Relaxed structures from a DFT study of Nb on Hf's site in free-standing monolayer 1T-HfS2

They can include metastable forms and reference structures, such as a clean host or a free molecule. Learned potentials proposed many of the starting structures, and made any amorphous part.

A slab (Hf35NbS72, charge -1, net moment 2 μB), relaxed in HSE06:
108
Lattice="21.8967 0 0 -10.9484 18.9631 0 0 0 19" pbc="T T F"
S 1.824 1.052 8.024
S 20.079 1.056 8.049
S 16.434 1.05 8.074
S 5.468 1.05 8.065
S 9.122 1.055 8.072
S 12.776 1.055 8.072
S -0.004 4.203 8.057
S 3.644 4.21 8.063
S 7.298 4.213 8.071
S 10.947 4.215 8.079
S 14.597 4.214 8.073
S 18.249 4.211 8.067
S -1.823 7.369 8.059
S 1.821 7.369 8.058
S 5.475 7.373 8.07
S 9.124 7.374 8.079
S 12.771 7.374 8.08
S 16.42 7.373 8.07
S -3.653 10.534 8.057
S 0.001 10.533 8.053
S 3.653 10.536 8.058
S 7.303 10.537 8.073
S 10.948 10.536 8.076
S 14.594 10.535 8.072
S -5.479 13.701 8.062
S -1.827 13.699 8.055
S 1.83 13.699 8.056
S 5.481 13.706 8.065
S 9.127 13.707 8.077
S 12.771 13.699 8.071
S -7.311 16.857 8.06
S -3.656 16.856 8.062
S 0.001 16.859 8.059
S 3.661 16.857 8.065
S 7.318 16.866 8.071
S 10.955 16.86 8.051
Nb 0 -0.001 9.497
Hf 3.568 0.001 9.488
Hf 7.268 0 9.499
Hf 10.948 0 9.499
Hf 14.629 0 9.5
Hf 18.328 0 9.512
Hf -1.797 3.112 9.499
Hf 1.784 3.09 9.487
Hf 5.451 3.148 9.485
Hf 16.438 3.149 9.492
Hf 9.115 3.154 9.505
Hf 12.778 3.154 9.506
Hf -3.638 6.302 9.497
Hf 0.003 6.301 9.503
Hf 3.634 6.294 9.495
Hf 7.288 6.318 9.505
Hf 10.947 6.32 9.513
Hf 14.604 6.318 9.508
Hf -5.474 9.482 9.498
Hf -1.825 9.475 9.487
Hf 1.828 9.474 9.489
Hf 5.474 9.482 9.498
Hf 9.12 9.489 9.507
Hf 12.773 9.489 9.509
Hf -3.656 12.646 9.489
Hf 0.002 12.643 9.483
Hf 3.66 12.645 9.492
Hf -7.31 12.661 9.501
Hf 7.315 12.669 9.501
Hf 10.945 12.663 9.496
Hf -9.152 15.85 9.503
Hf -5.491 15.816 9.506
Hf -1.83 15.81 9.493
Hf 1.833 15.81 9.493
Hf 5.496 15.815 9.514
Hf 9.162 15.875 9.515
S -0.006 2.102 10.949
S 3.632 2.097 10.929
S 7.288 2.107 10.934
S 10.947 2.105 10.939
S 14.605 2.108 10.937
S 18.259 2.106 10.939
S -1.823 5.265 10.928
S 1.822 5.257 10.922
S 5.467 5.259 10.933
S 9.119 5.265 10.941
S 12.775 5.265 10.942
S 16.427 5.263 10.935
S -3.646 8.429 10.925
S 0 8.429 10.922
S 3.646 8.426 10.923
S 7.295 8.428 10.939
S 10.947 8.43 10.943
S 14.601 8.429 10.939
S -5.471 11.591 10.926
S -1.823 11.589 10.916
S 1.824 11.589 10.917
S 5.473 11.591 10.926
S 9.127 11.594 10.94
S 12.772 11.594 10.938
S -3.649 14.749 10.925
S 0.001 14.748 10.919
S 3.65 14.75 10.927
S -7.3 14.752 10.931
S 7.304 14.753 10.936
S 10.953 14.76 10.943
S -5.486 17.913 10.925
S -1.827 17.908 10.926
S 1.827 17.908 10.927
S 5.48 17.913 10.934
S -9.132 17.908 10.95
S 9.125 17.912 10.976

A slab (Hf35NbS72, charge -2, net moment 3 μB), relaxed in r2SCAN+rVV10:
108
Lattice="21.7999 0 0 -10.8999 18.8793 0 0 0 19" pbc="T T F"
S 1.815 1.046 8.012
S 19.989 1.044 8.007
S 0.002 4.176 8.043
S 7.283 16.788 8.048
S 10.901 16.784 8.014
S 5.438 1.044 8.07
S 9.078 1.05 8.077
S 12.718 1.049 8.072
S 16.362 1.043 8.059
S 3.625 4.186 8.065
S 7.263 4.193 8.078
S 10.898 4.197 8.084
S 14.535 4.193 8.068
S 18.177 4.185 8.055
S -1.81 7.332 8.053
S 1.813 7.332 8.058
S 5.451 7.338 8.075
S 9.083 7.342 8.087
S 12.713 7.342 8.082
S 16.349 7.339 8.065
S -3.636 10.49 8.056
S 0.001 10.485 8.054
S 3.637 10.488 8.06
S 7.27 10.491 8.076
S 10.899 10.493 8.077
S 14.529 10.493 8.073
S -5.457 13.647 8.066
S -1.821 13.639 8.059
S 1.821 13.638 8.058
S 5.457 13.644 8.063
S 9.086 13.647 8.068
S 12.714 13.649 8.069
S -7.282 16.79 8.054
S -3.646 16.782 8.068
S -0.001 16.783 8.063
S 3.645 16.78 8.061
Nb 0.001 -0.001 9.5
Hf 3.525 0 9.505
Hf 7.221 0 9.509
Hf 10.9 0 9.507
Hf 14.58 0 9.5
Hf 18.274 0 9.496
Hf -1.764 3.053 9.493
Hf 1.762 3.053 9.499
Hf 5.409 3.123 9.492
Hf 9.07 3.137 9.514
Hf 12.729 3.137 9.508
Hf 16.389 3.124 9.48
Hf 0 6.246 9.507
Hf -3.61 6.253 9.492
Hf 3.611 6.253 9.502
Hf 7.251 6.286 9.514
Hf 10.9 6.293 9.521
Hf 14.548 6.287 9.504
Hf -5.45 9.44 9.499
Hf -1.819 9.423 9.492
Hf 1.819 9.423 9.495
Hf 5.45 9.44 9.506
Hf 9.081 9.456 9.514
Hf 12.718 9.457 9.511
Hf -7.29 12.627 9.506
Hf -3.649 12.592 9.499
Hf 0 12.586 9.49
Hf 3.649 12.592 9.499
Hf 7.29 12.626 9.505
Hf 10.9 12.633 9.493
Hf -1.83 15.743 9.503
Hf 1.83 15.743 9.499
Hf -9.138 15.826 9.506
Hf -5.49 15.756 9.521
Hf 5.489 15.755 9.514
Hf 9.136 15.827 9.502
S 7.254 2.098 10.948
S 10.902 2.096 10.95
S 14.548 2.098 10.938
S 18.183 2.089 10.945
S -1.815 5.23 10.929
S 1.811 5.231 10.935
S 5.442 5.234 10.946
S 12.724 5.241 10.949
S 16.358 5.233 10.935
S -3.63 8.385 10.927
S -0.001 8.384 10.927
S 3.629 8.387 10.934
S 14.537 8.39 10.945
S -5.451 11.539 10.934
S -1.816 11.535 10.923
S 1.816 11.536 10.925
S 5.451 11.541 10.936
S 9.089 11.549 10.948
S 12.711 11.548 10.947
S -7.278 14.693 10.944
S -3.637 14.685 10.937
S 0.001 14.682 10.927
S 3.639 14.687 10.933
S 7.277 14.694 10.94
S -5.464 17.835 10.945
S -1.82 17.83 10.939
S 1.823 17.83 10.934
S 5.464 17.836 10.936
S -0.002 2.095 10.985
S 3.615 2.089 10.955
S 9.079 5.242 10.955
S 7.264 8.392 10.952
S 10.901 8.396 10.954
S 10.899 14.703 10.957
S -9.088 17.833 10.993
S 9.085 17.833 10.988

A slab (Hf35NbS72, charge -2, net moment 1 μB), relaxed in r2SCAN+rVV10:
108
Lattice="21.7999 0 0 -10.8999 18.8793 0 0 0 19" pbc="T T F"
S 1.806 1.041 8.028
S 19.996 1.039 8.024
S 0.002 4.178 8.042
S 10.899 16.794 8.032
S 5.441 1.045 8.071
S 16.359 1.043 8.064
S 9.08 1.051 8.081
S 12.718 1.051 8.078
S 3.628 4.188 8.067
S 7.266 4.195 8.078
S 10.899 4.198 8.09
S 14.533 4.194 8.07
S 18.174 4.187 8.059
S -1.813 7.333 8.056
S 1.816 7.333 8.061
S 5.453 7.339 8.08
S 9.085 7.342 8.094
S 12.712 7.342 8.089
S 16.347 7.339 8.07
S -3.637 10.489 8.057
S 0.001 10.486 8.058
S 3.638 10.488 8.063
S 7.271 10.49 8.084
S 10.899 10.491 8.08
S 14.527 10.491 8.077
S -5.458 13.644 8.068
S -1.821 13.639 8.062
S 1.822 13.638 8.063
S 5.458 13.642 8.071
S 9.085 13.644 8.074
S 12.713 13.646 8.073
S -7.282 16.79 8.054
S -3.644 16.784 8.07
S 0 16.785 8.064
S 3.643 16.782 8.068
S 7.282 16.787 8.052
Nb 0 0.001 9.5
Hf 3.548 0 9.504
Hf 7.229 0 9.511
Hf 10.9 0 9.512
Hf 14.571 0 9.507
Hf 18.251 0 9.499
Hf -1.775 3.073 9.493
Hf 1.775 3.075 9.498
Hf 5.418 3.128 9.498
Hf 9.073 3.138 9.52
Hf 12.727 3.138 9.515
Hf 16.381 3.129 9.489
Hf -3.615 6.261 9.496
Hf 0 6.257 9.506
Hf 3.616 6.262 9.505
Hf 7.254 6.288 9.521
Hf 10.9 6.293 9.528
Hf 14.545 6.289 9.512
Hf -5.45 9.44 9.505
Hf -1.819 9.426 9.495
Hf 1.818 9.426 9.499
Hf 5.45 9.44 9.513
Hf 9.082 9.453 9.523
Hf 12.718 9.454 9.518
Hf -7.285 12.619 9.51
Hf -3.646 12.591 9.502
Hf 0 12.586 9.495
Hf 3.646 12.591 9.505
Hf 7.285 12.617 9.514
Hf 10.9 12.623 9.503
Hf -1.828 15.741 9.505
Hf 1.827 15.741 9.505
Hf -9.127 15.806 9.507
Hf -5.482 15.752 9.519
Hf 5.48 15.751 9.518
Hf 9.124 15.805 9.506
S 14.548 2.097 10.946
S 18.185 2.09 10.949
S -1.814 5.231 10.931
S 1.811 5.231 10.936
S 16.36 5.234 10.941
S -3.629 8.386 10.932
S -0.001 8.384 10.935
S 3.627 8.387 10.94
S -5.449 11.54 10.939
S -1.816 11.536 10.928
S 1.814 11.536 10.931
S 5.449 11.542 10.945
S -7.277 14.693 10.945
S -3.637 14.685 10.944
S 0 14.681 10.933
S 3.637 14.686 10.945
S 7.276 14.694 10.947
S -5.464 17.835 10.945
S -1.821 17.828 10.944
S 1.822 17.829 10.942
S 5.464 17.837 10.941
S -0.001 2.084 10.968
S 3.615 2.09 10.956
S 7.254 2.096 10.952
S 10.902 2.095 10.96
S 5.44 5.235 10.95
S 9.079 5.241 10.962
S 12.724 5.241 10.957
S 7.263 8.392 10.963
S 10.902 8.396 10.962
S 14.538 8.391 10.955
S 9.088 11.549 10.956
S 12.714 11.548 10.953
S 10.9 14.704 10.961
S -9.098 17.84 10.976
S 9.096 17.84 10.973

A slab (Hf35NbS72, charge -2, net moment 3 μB), relaxed in HSE06:
108
Lattice="21.8967 0 0 -10.9484 18.9631 0 0 0 19" pbc="T T F"
S 1.826 1.055 8.006
S 20.072 1.054 8.012
S 10.949 16.855 8.005
S 5.462 1.046 8.063
S 9.121 1.05 8.068
S 12.777 1.049 8.069
S 16.436 1.045 8.066
S 0 4.198 8.058
S 3.636 4.208 8.064
S 7.295 4.212 8.059
S 10.948 4.214 8.064
S 14.603 4.211 8.059
S 18.261 4.207 8.067
S -1.816 7.368 8.076
S 1.816 7.368 8.076
S 5.469 7.374 8.069
S 9.122 7.375 8.065
S 12.773 7.375 8.064
S 16.429 7.375 8.069
S -3.646 10.538 8.074
S 0 10.533 8.08
S 3.646 10.538 8.074
S 7.296 10.54 8.068
S 10.948 10.54 8.058
S 14.6 10.541 8.067
S -5.475 13.708 8.074
S -1.827 13.698 8.08
S 1.827 13.698 8.081
S 5.475 13.708 8.075
S 9.122 13.711 8.062
S 12.774 13.712 8.062
S -7.312 16.864 8.055
S -3.66 16.851 8.074
S 0 16.852 8.074
S 3.66 16.852 8.076
S 7.313 16.865 8.058
Hf 3.523 -0.001 9.498
Hf 7.249 0.001 9.499
Hf 10.948 0 9.501
Hf 14.648 0.001 9.502
Hf 18.372 0 9.503
Hf -1.763 3.053 9.503
Hf 1.761 3.052 9.501
Hf 5.432 3.137 9.474
Hf 16.464 3.137 9.476
Hf 9.11 3.151 9.49
Hf 12.786 3.151 9.489
Hf -3.624 6.278 9.502
Hf 0 6.273 9.528
Hf 3.625 6.278 9.501
Hf 7.283 6.315 9.491
Hf 10.948 6.322 9.495
Hf 14.613 6.316 9.488
Hf -5.475 9.482 9.501
Hf -1.827 9.465 9.514
Hf 1.827 9.465 9.514
Hf 5.474 9.482 9.501
Hf 9.122 9.499 9.49
Hf 12.775 9.5 9.488
Hf -3.665 12.649 9.514
Hf 0 12.642 9.511
Hf 3.665 12.649 9.514
Hf -7.324 12.687 9.499
Hf 7.325 12.686 9.498
Hf 10.948 12.692 9.471
Hf -5.517 15.827 9.526
Hf -1.838 15.813 9.514
Hf 1.838 15.813 9.515
Hf 5.516 15.827 9.526
Hf -9.187 15.912 9.5
Hf 9.185 15.913 9.5
Nb -10.946 18.958 9.501
S 3.636 2.099 10.942
S 7.287 2.111 10.926
S 10.949 2.111 10.929
S 14.609 2.112 10.927
S 18.261 2.1 10.946
S -1.825 5.252 10.938
S 1.825 5.252 10.937
S 5.472 5.256 10.927
S 9.121 5.266 10.926
S 12.777 5.266 10.924
S 16.424 5.256 10.927
S -3.652 8.423 10.934
S 0 8.423 10.944
S 3.652 8.422 10.934
S 7.302 8.427 10.929
S 10.949 8.432 10.925
S 14.595 8.426 10.928
S -5.481 11.59 10.933
S -1.826 11.588 10.94
S 1.826 11.588 10.941
S 5.481 11.59 10.933
S 9.133 11.598 10.925
S 12.763 11.597 10.925
S -7.313 14.756 10.936
S -3.655 14.753 10.943
S 0 14.751 10.941
S 3.655 14.753 10.944
S 7.314 14.757 10.935
S 10.948 14.765 10.942
S -5.489 17.919 10.935
S -1.829 17.916 10.933
S 1.828 17.916 10.934
S 5.488 17.918 10.938
S 0.001 2.107 10.992
S -9.123 17.91 10.993
S 9.123 17.908 10.995

A slab (Hf35NbS72, charge -2, net moment 1 μB), relaxed in HSE06:
108
Lattice="21.8967 0 0 -10.9484 18.9631 0 0 0 19" pbc="T T F"
S 1.816 1.048 8.031
S 20.08 1.049 8.031
S -0.001 4.201 8.049
S 10.949 16.866 8.032
S 5.463 1.047 8.066
S 16.433 1.047 8.066
S 9.12 1.051 8.068
S 12.776 1.051 8.067
S 3.64 4.209 8.064
S 7.294 4.211 8.058
S 10.948 4.214 8.066
S 14.602 4.212 8.057
S 18.257 4.21 8.064
S -1.819 7.369 8.069
S 1.819 7.369 8.069
S 5.47 7.374 8.067
S 9.123 7.375 8.065
S 12.773 7.375 8.065
S 16.426 7.374 8.067
S -3.647 10.537 8.064
S 0 10.533 8.07
S 3.647 10.537 8.063
S 7.298 10.54 8.066
S 10.948 10.541 8.057
S 14.599 10.54 8.067
S -5.477 13.705 8.071
S -1.827 13.697 8.071
S 1.826 13.697 8.07
S 5.477 13.704 8.069
S 9.123 13.707 8.065
S 12.774 13.708 8.066
S -7.312 16.864 8.052
S -3.659 16.854 8.07
S -0.001 16.854 8.065
S 3.657 16.854 8.069
S 7.311 16.864 8.05
Nb -0.001 0 9.498
Hf 3.558 0 9.502
Hf 7.261 0 9.5
Hf 10.948 0 9.5
Hf 14.636 0.001 9.5
Hf 18.338 0.001 9.501
Hf -1.78 3.084 9.498
Hf 1.78 3.084 9.497
Hf 5.442 3.142 9.484
Hf 16.455 3.142 9.482
Hf 9.113 3.153 9.494
Hf 12.783 3.153 9.494
Hf -3.631 6.289 9.5
Hf 0 6.285 9.515
Hf 3.631 6.289 9.5
Hf 7.287 6.316 9.493
Hf 10.948 6.321 9.495
Hf 14.61 6.316 9.494
Hf -5.474 9.482 9.499
Hf -1.826 9.469 9.506
Hf 1.826 9.469 9.505
Hf 5.474 9.482 9.499
Hf 9.122 9.495 9.492
Hf 12.774 9.495 9.493
Hf -3.661 12.648 9.507
Hf 0 12.643 9.504
Hf 3.661 12.648 9.505
Hf -7.317 12.674 9.5
Hf 7.317 12.674 9.5
Hf 10.948 12.68 9.483
Hf -5.507 15.822 9.518
Hf -1.836 15.811 9.507
Hf 1.835 15.811 9.506
Hf 5.506 15.822 9.515
Hf -9.168 15.88 9.5
Hf 9.167 15.88 9.498
S 3.635 2.101 10.948
S 7.29 2.11 10.93
S 10.948 2.11 10.935
S 14.607 2.11 10.929
S 18.26 2.101 10.948
S -1.825 5.256 10.933
S 1.825 5.256 10.933
S 5.472 5.26 10.93
S 9.121 5.267 10.929
S 12.775 5.267 10.929
S 16.425 5.259 10.929
S -3.651 8.424 10.932
S 0 8.423 10.942
S 3.651 8.425 10.932
S 7.301 8.428 10.934
S 10.948 8.431 10.928
S 14.595 8.428 10.935
S -5.479 11.59 10.932
S -1.825 11.589 10.934
S 1.825 11.589 10.933
S 5.478 11.59 10.931
S 9.13 11.595 10.929
S 12.766 11.595 10.93
S 0 14.75 10.934
S -7.31 14.754 10.935
S -3.654 14.752 10.943
S 3.654 14.752 10.941
S 7.31 14.755 10.933
S 10.947 14.764 10.948
S -5.484 17.917 10.935
S -1.828 17.914 10.932
S 1.827 17.913 10.932
S 5.484 17.916 10.934
S 0 2.096 10.965
S -9.133 17.914 10.969
S 9.133 17.914 10.967

A slab (Hf35NbS72, charge +1), relaxed in rev-vdW-DF2:
108
Lattice="21.7761 0 0 -10.888 18.8586 0 0 0 19" pbc="T T F"
S -1.817 7.322 8.045
S 1.817 7.323 8.045
S -3.636 10.472 8.042
S 0 10.473 8.035
S 3.635 10.473 8.043
S -5.456 13.622 8.041
S -1.818 13.622 8.033
S 1.818 13.623 8.034
S 5.455 13.624 8.043
S -3.637 16.773 8.041
S 0 16.772 8.041
S 3.637 16.773 8.043
S 1.754 1.014 8.068
S 5.422 1.049 8.055
S 16.353 1.048 8.057
S 20.022 1.014 8.07
S 9.067 1.054 8.057
S 12.709 1.054 8.057
S 0.001 4.165 8.055
S 3.616 4.172 8.06
S 7.252 4.188 8.068
S 10.888 4.192 8.07
S 14.524 4.188 8.068
S 18.159 4.172 8.059
S 5.445 7.327 8.058
S 9.074 7.334 8.069
S 12.702 7.334 8.07
S 16.331 7.327 8.058
S 7.266 10.48 8.057
S 10.888 10.484 8.068
S 14.509 10.48 8.057
S 9.085 13.641 8.059
S 12.69 13.64 8.056
S -7.282 16.775 8.05
S 7.282 16.774 8.053
S 10.887 16.832 8.066
Hf 3.648 -0.001 9.503
Hf 7.268 0.002 9.501
Hf 10.889 0.001 9.501
Hf 14.511 0.002 9.502
Hf 18.134 -0.001 9.505
Hf 5.446 3.147 9.516
Hf 9.074 3.146 9.518
Hf 12.702 3.146 9.518
Hf 16.33 3.146 9.516
Hf -1.816 3.152 9.512
Hf 1.815 3.156 9.516
Hf -3.632 6.289 9.502
Hf -0.001 6.292 9.486
Hf 3.632 6.291 9.5
Hf 7.261 6.287 9.517
Hf 10.888 6.286 9.521
Hf 14.515 6.287 9.518
Hf -5.443 9.427 9.501
Hf -1.814 9.431 9.485
Hf 1.814 9.431 9.486
Hf 5.442 9.428 9.502
Hf 9.074 9.427 9.517
Hf 12.701 9.427 9.518
Hf -7.254 12.562 9.499
Hf -3.626 12.572 9.482
Hf 0 12.572 9.479
Hf 3.626 12.572 9.484
Hf 7.254 12.564 9.499
Hf 10.887 12.568 9.517
Hf -9.059 15.698 9.509
Hf -5.436 15.713 9.479
Hf -1.812 15.714 9.482
Hf 1.812 15.714 9.483
Hf 5.436 15.714 9.483
Hf 9.058 15.702 9.515
Nb -10.88 18.842 9.468
S 0 2.014 10.928
S -3.623 8.38 10.945
S 0 8.376 10.935
S 3.622 8.379 10.945
S -5.443 11.534 10.943
S -1.814 11.526 10.931
S 1.813 11.526 10.932
S 5.442 11.534 10.944
S -7.264 14.687 10.948
S -3.635 14.672 10.931
S -0.001 14.668 10.931
S 3.634 14.672 10.934
S -5.464 17.807 10.946
S -1.821 17.806 10.943
S 1.82 17.806 10.944
S 5.463 17.809 10.948
S -9.143 17.852 10.928
S 9.144 17.852 10.928
S 3.61 2.08 10.954
S 7.25 2.088 10.958
S 10.888 2.088 10.959
S 14.526 2.088 10.959
S 18.167 2.081 10.955
S -1.804 5.224 10.951
S 1.803 5.225 10.952
S 5.433 5.236 10.959
S 9.07 5.237 10.967
S 12.706 5.237 10.967
S 16.343 5.235 10.959
S 7.252 8.386 10.959
S 10.888 8.386 10.967
S 14.524 8.386 10.959
S 9.07 11.536 10.958
S 12.706 11.536 10.958
S 7.264 14.686 10.951
S 10.89 14.692 10.954

A slab (Hf35NbS72, net moment 1 μB), relaxed in rev-vdW-DF2:
108
Lattice="21.7761 0 0 -10.888 18.8586 0 0 0 19" pbc="T T F"
S 1.771 1.015 8.029
S 5.436 1.05 8.028
S 9.073 1.05 8.05
S -3.63 10.47 8.047
S 0.004 10.47 8.049
S -5.447 13.616 8.035
S -1.812 13.618 8.04
S 1.822 13.62 8.049
S 12.696 13.626 8.028
S -7.263 16.765 8.015
S -3.628 16.767 8.035
S 0.006 16.767 8.047
S 10.894 16.817 8.029
S 12.712 1.05 8.061
S 16.358 1.046 8.079
S 20.017 1.016 8.096
S -0.017 4.164 8.061
S 3.611 4.176 8.052
S 7.254 4.187 8.051
S 10.89 4.19 8.063
S 14.526 4.186 8.072
S 18.161 4.17 8.079
S -1.813 7.319 8.06
S 1.807 7.323 8.052
S 5.438 7.33 8.053
S 9.074 7.334 8.054
S 12.704 7.332 8.063
S 16.335 7.325 8.062
S 3.629 10.477 8.05
S 7.259 10.484 8.053
S 10.889 10.483 8.051
S 14.515 10.476 8.05
S 5.45 13.632 8.052
S 9.077 13.644 8.052
S 3.643 16.769 8.06
S 7.274 16.79 8.061
Nb 0.003 -0.002 9.508
Hf 3.626 0.006 9.45
Hf 7.258 0.002 9.49
Hf 10.889 0 9.501
Hf 14.52 -0.002 9.511
Hf -1.807 3.14 9.547
Hf 1.779 3.083 9.5
Hf 5.425 3.147 9.49
Hf 9.065 3.146 9.506
Hf 12.701 3.145 9.516
Hf 16.335 3.141 9.529
Hf -3.626 6.284 9.511
Hf 0.012 6.272 9.512
Hf 3.615 6.262 9.5
Hf 7.247 6.289 9.495
Hf 10.882 6.289 9.51
Hf 14.515 6.287 9.516
Hf -5.443 9.428 9.501
Hf -1.808 9.424 9.495
Hf 1.823 9.421 9.505
Hf 5.444 9.429 9.5
Hf 9.064 9.437 9.495
Hf 12.696 9.435 9.507
Hf -7.26 12.571 9.49
Hf -3.627 12.572 9.486
Hf 0.007 12.568 9.492
Hf 3.641 12.569 9.505
Hf 7.272 12.597 9.5
Hf 10.875 12.586 9.49
Hf -5.447 15.717 9.473
Hf -1.813 15.713 9.486
Hf 1.823 15.713 9.495
Hf 5.463 15.713 9.512
Hf 12.696 15.714 9.451
Hf 9.109 15.776 9.501
Hf 7.264 18.853 9.547
S 3.615 2.066 10.939
S 7.245 2.089 10.941
S 1.812 5.214 10.948
S 5.438 5.227 10.949
S -0.001 8.375 10.95
S 3.629 8.375 10.947
S -5.447 11.535 10.94
S -1.816 11.526 10.939
S 1.815 11.525 10.947
S 5.45 11.528 10.947
S 9.08 11.536 10.949
S 12.701 11.539 10.942
S -7.275 14.69 10.922
S -3.638 14.673 10.93
S -0.002 14.669 10.938
S 3.634 14.671 10.95
S 7.278 14.682 10.949
S 10.906 14.695 10.939
S -9.127 17.842 10.907
S -5.471 17.813 10.921
S -1.825 17.808 10.94
S -0.007 2.046 10.977
S 10.882 2.091 10.954
S 14.516 2.091 10.966
S 18.152 2.092 10.985
S -1.809 5.233 10.972
S 9.065 5.239 10.952
S 12.7 5.24 10.962
S 16.335 5.242 10.967
S -3.627 8.383 10.952
S 7.259 8.381 10.95
S 10.883 8.388 10.952
S 14.518 8.388 10.955
S 1.815 17.808 10.951
S 5.452 17.809 10.972
S 9.113 17.842 10.976

A slab (Hf35NbS72, charge -1, net moment 2 μB), relaxed in rev-vdW-DF2:
108
Lattice="21.7761 0 0 -10.888 18.8586 0 0 0 19" pbc="T T F"
S 1.791 1.032 7.988
S 5.431 1.041 8.033
S 9.071 1.045 8.049
S 19.999 1.039 8.048
S -0.011 4.179 8.037
S 3.615 4.182 8.034
S 7.252 4.187 8.042
S 1.809 7.33 8.045
S -5.448 13.623 8.048
S -7.274 16.759 8.034
S -3.634 16.761 8.043
S 10.902 16.802 8.041
S 12.712 1.045 8.057
S 16.357 1.042 8.066
S 10.888 4.19 8.054
S 14.523 4.188 8.057
S 18.153 4.181 8.054
S -1.814 7.328 8.051
S 5.439 7.333 8.05
S 9.072 7.335 8.053
S 12.703 7.334 8.059
S 16.332 7.33 8.056
S -3.63 10.476 8.05
S 0.004 10.476 8.051
S 3.631 10.482 8.052
S 7.26 10.486 8.057
S 10.888 10.483 8.056
S 14.514 10.479 8.055
S -1.813 13.624 8.05
S 1.824 13.625 8.057
S 5.453 13.637 8.061
S 9.08 13.646 8.065
S 12.698 13.63 8.051
S 0.005 16.762 8.052
S 3.648 16.764 8.061
S 7.288 16.78 8.067
Nb 0 0 9.5
Hf 3.548 0.003 9.468
Hf 7.222 0.001 9.492
Hf 10.888 0 9.5
Hf 14.554 -0.001 9.509
Hf 18.227 -0.002 9.532
Hf -1.8 3.12 9.503
Hf 1.772 3.069 9.47
Hf 5.414 3.127 9.472
Hf 9.06 3.132 9.492
Hf 12.705 3.131 9.499
Hf 16.345 3.126 9.502
Hf -3.623 6.276 9.502
Hf 0.009 6.266 9.503
Hf 3.612 6.252 9.493
Hf 7.242 6.281 9.492
Hf 10.88 6.282 9.504
Hf 14.518 6.279 9.507
Hf -5.444 9.429 9.5
Hf -1.809 9.425 9.495
Hf 1.824 9.421 9.505
Hf 5.444 9.43 9.501
Hf 9.063 9.437 9.498
Hf 12.697 9.434 9.507
Hf -7.264 12.583 9.5
Hf -3.63 12.581 9.495
Hf 0.008 12.577 9.498
Hf 3.646 12.578 9.51
Hf 7.277 12.606 9.508
Hf 10.879 12.593 9.499
Hf -5.458 15.735 9.498
Hf -1.817 15.727 9.503
Hf 1.827 15.727 9.509
Hf 5.472 15.732 9.529
Hf 12.688 15.737 9.499
Hf 9.114 15.791 9.531
S 3.601 2.078 10.933
S 7.24 2.095 10.94
S 10.883 2.096 10.949
S 1.808 5.212 10.936
S 5.435 5.222 10.94
S 9.064 5.234 10.945
S -3.627 8.38 10.947
S 0 8.375 10.946
S 3.628 8.372 10.944
S 7.257 8.377 10.95
S -5.445 11.529 10.946
S -1.815 11.525 10.942
S 1.816 11.524 10.949
S -7.265 14.678 10.947
S -3.635 14.671 10.944
S 0 14.669 10.948
S -5.469 17.817 10.934
S -1.823 17.814 10.943
S -0.014 2.057 10.96
S 14.523 2.098 10.958
S 18.162 2.099 10.967
S -1.81 5.229 10.951
S 12.701 5.235 10.952
S 16.336 5.236 10.953
S 10.884 8.383 10.951
S 14.519 8.383 10.952
S 5.449 11.526 10.952
S 9.079 11.529 10.956
S 12.702 11.531 10.951
S 3.636 14.672 10.959
S 7.274 14.677 10.967
S 10.899 14.68 10.964
S -9.112 17.82 10.952
S 1.817 17.814 10.952
S 5.457 17.818 10.968
S 9.097 17.828 11.012
